Relaxed structures: Fm-3m Ag(110) on P63/mmc MnSb(10-10)

2 cells of Ag(110) on 1 of MnSb(10-10), with [001] along [1-210]; the film is strained by +1.0% and −0.2% in the plane and −0.3% along its normal. The learned potential PET-MAD placed the film on the substrate, for up to three pairs of terminations. DFT then relaxed up to 6 Å on each side of the interface, with the rest of the substrate held and the rest of the film rigid, and the same atoms of each slab alone.

The interface (Ag16Mn8Sb8), relaxed in r2SCAN+rVV10:
32
Lattice="4.1246 0 0 0 5.7632 0 0 0 38.4" pbc="T T F"
Sb 0 1.441 6.914
Mn 2.062 0 8.105
Mn 2.062 2.882 8.105
Sb 0 4.322 9.295
Sb 2.062 1.441 10.486
Mn 0 0 11.677
Mn 0 2.882 11.677
Sb 2.062 4.322 12.867
Sb 0 1.441 14.058
Mn 2.062 2.882 15.241
Mn 2.062 5.763 15.242
Sb 0 4.321 16.407
Sb 2.063 1.442 17.623
Mn 0.001 0.039 18.778
Mn 0.001 2.841 18.784
Sb 2.064 4.326 19.755
Ag 0.001 1.428 21.236
Ag 0.002 4.306 21.577
Ag 2.064 0.01 22.797
Ag 2.064 2.838 22.799
Ag 0.002 1.421 24.187
Ag 0.002 4.303 24.329
Ag 2.065 2.837 25.683
Ag 2.065 5.761 25.683
Ag 0.003 1.415 27.134
Ag 0.003 4.297 27.134
Ag 2.064 2.859 28.548
Ag 2.064 5.74 28.548
Ag 0 1.415 30.048
Ag 0 4.297 30.048
Ag 2.06 2.856 31.354
Ag 2.06 5.737 31.354

The strained slab of Fm-3m Ag(110) alone (Ag16), relaxed in r2SCAN+rVV10:
16
Lattice="4.1246 0 0 0 5.7632 0 0 0 23.04" pbc="T T F"
Ag 0 1.409 6.578
Ag 0 4.29 6.578
Ag 2.064 2.849 7.885
Ag 2.064 5.731 7.885
Ag 0.003 1.409 9.384
Ag 0.003 4.29 9.384
Ag 2.066 2.849 10.796
Ag 2.066 5.73 10.796
Ag 0.004 1.407 12.241
Ag 0.004 4.289 12.241
Ag 2.065 2.851 13.655
Ag 2.065 5.732 13.655
Ag 0.002 1.407 15.156
Ag 0.002 4.289 15.156
Ag 2.062 2.847 16.462
Ag 2.062 5.729 16.462
